Relaxed structures: P-3m1 PtS2(0001) on P42/nmc HfO2(101)

2 cells of PtS2(0001) on 1 of HfO2(101), with [11-20] along [010]; the film is strained by +1.7% and +0.2% in the plane and −1.4% along its normal. The learned potential PET-MAD placed the film on the substrate, for up to three pairs of terminations. DFT then relaxed up to 6 Å on each side of the interface, with the rest of the substrate held and the rest of the film rigid, and the same atoms of each slab alone.

The interface (14 Hf, 28 O, 10 Pt and 20 S atoms), relaxed in r2SCAN+rVV10:
72
Lattice="3.5642 0 0 0 6.265 0 0 0 57.6" pbc="T T F"
O 1.766 5.683 6.883
O 0 2.238 7.086
Hf 1.776 1.302 7.717
Hf 0.012 4.524 7.814
O 1.786 3.644 8.398
O 3.558 0.114 8.643
O 1.778 1.509 9.785
O 0.002 4.261 10.047
Hf 1.781 3.38 10.643
Hf 0.001 0.277 10.687
O 1.782 5.679 11.27
O 0 2.149 11.537
O 1.782 3.565 12.727
O 0 0.022 13.012
Hf 0 2.3 13.602
Hf 1.782 5.433 13.602
O 1.782 1.446 14.193
O 0 4.168 14.477
O 1.782 5.593 15.659
O 0 2.05 15.943
Hf 1.782 1.196 16.534
Hf 0 4.328 16.534
O 1.782 3.474 17.124
O 0 6.196 17.408
O 1.782 1.356 18.59
O 0 4.077 18.874
Hf 0 0.091 19.465
Hf 1.782 3.223 19.465
O 1.782 5.502 20.055
O 0 1.959 20.34
O 1.783 3.376 21.529
O 3.564 6.116 21.805
Hf 3.562 2.132 22.418
Hf 1.781 5.25 22.387
O 1.78 1.262 23.02
O 0.001 4.012 23.268
O 1.784 5.408 24.438
O 3.562 1.882 24.683
Hf 1.778 1.019 25.284
Hf 3.564 4.208 25.326
O 1.781 3.263 25.924
O 0.004 6.097 26.172
S 1.784 1.029 28.206
S 0 4.133 28.227
Pt 0.002 2.07 29.413
Pt 1.782 5.197 29.395
S 1.784 3.128 30.615
S 0 6.243 30.609
S 1.781 1.052 33.226
S 3.563 4.184 33.226
Pt 3.562 2.102 34.433
Pt 1.78 5.234 34.433
S 3.562 0.02 35.638
S 1.78 3.152 35.638
S 1.781 1.052 38.248
S 3.563 4.184 38.248
Pt 3.562 2.102 39.455
Pt 1.78 5.234 39.455
S 3.562 0.02 40.66
S 1.78 3.152 40.66
S 1.781 1.052 43.27
S 3.563 4.184 43.27
Pt 3.562 2.102 44.477
Pt 1.78 5.234 44.477
S 3.562 0.02 45.682
S 1.78 3.152 45.682
S 1.78 1.098 48.289
S 3.562 4.231 48.289
Pt 3.561 2.153 49.484
Pt 1.779 5.285 49.484
S 3.561 0.071 50.7
S 1.779 3.204 50.7

The strained slab of P-3m1 PtS2(0001) alone (10 Pt and 20 S atoms), relaxed in r2SCAN+rVV10:
30
Lattice="3.5642 0 0 0 6.265 0 0 0 35.84" pbc="T T F"
S 1.78 1.004 6.673
S 3.562 4.138 6.674
Pt 3.563 2.056 7.89
Pt 1.78 5.189 7.891
S 1.78 3.11 9.086
S 3.563 6.244 9.087
S 1.779 1.057 11.693
S 3.561 4.189 11.693
Pt 3.56 2.107 12.899
Pt 1.778 5.239 12.899
S 3.561 0.025 14.104
S 1.778 3.158 14.104
S 1.779 1.057 16.715
S 3.561 4.189 16.715
Pt 3.56 2.107 17.921
Pt 1.778 5.239 17.921
S 3.561 0.025 19.126
S 1.778 3.158 19.126
S 1.779 1.057 21.737
S 3.561 4.189 21.737
Pt 3.56 2.107 22.943
Pt 1.778 5.239 22.943
S 3.561 0.025 24.148
S 1.778 3.158 24.148
S 1.778 1.103 26.755
S 3.56 4.236 26.755
Pt 3.559 2.158 27.95
Pt 1.777 5.29 27.95
S 3.559 0.076 29.167
S 1.777 3.209 29.167
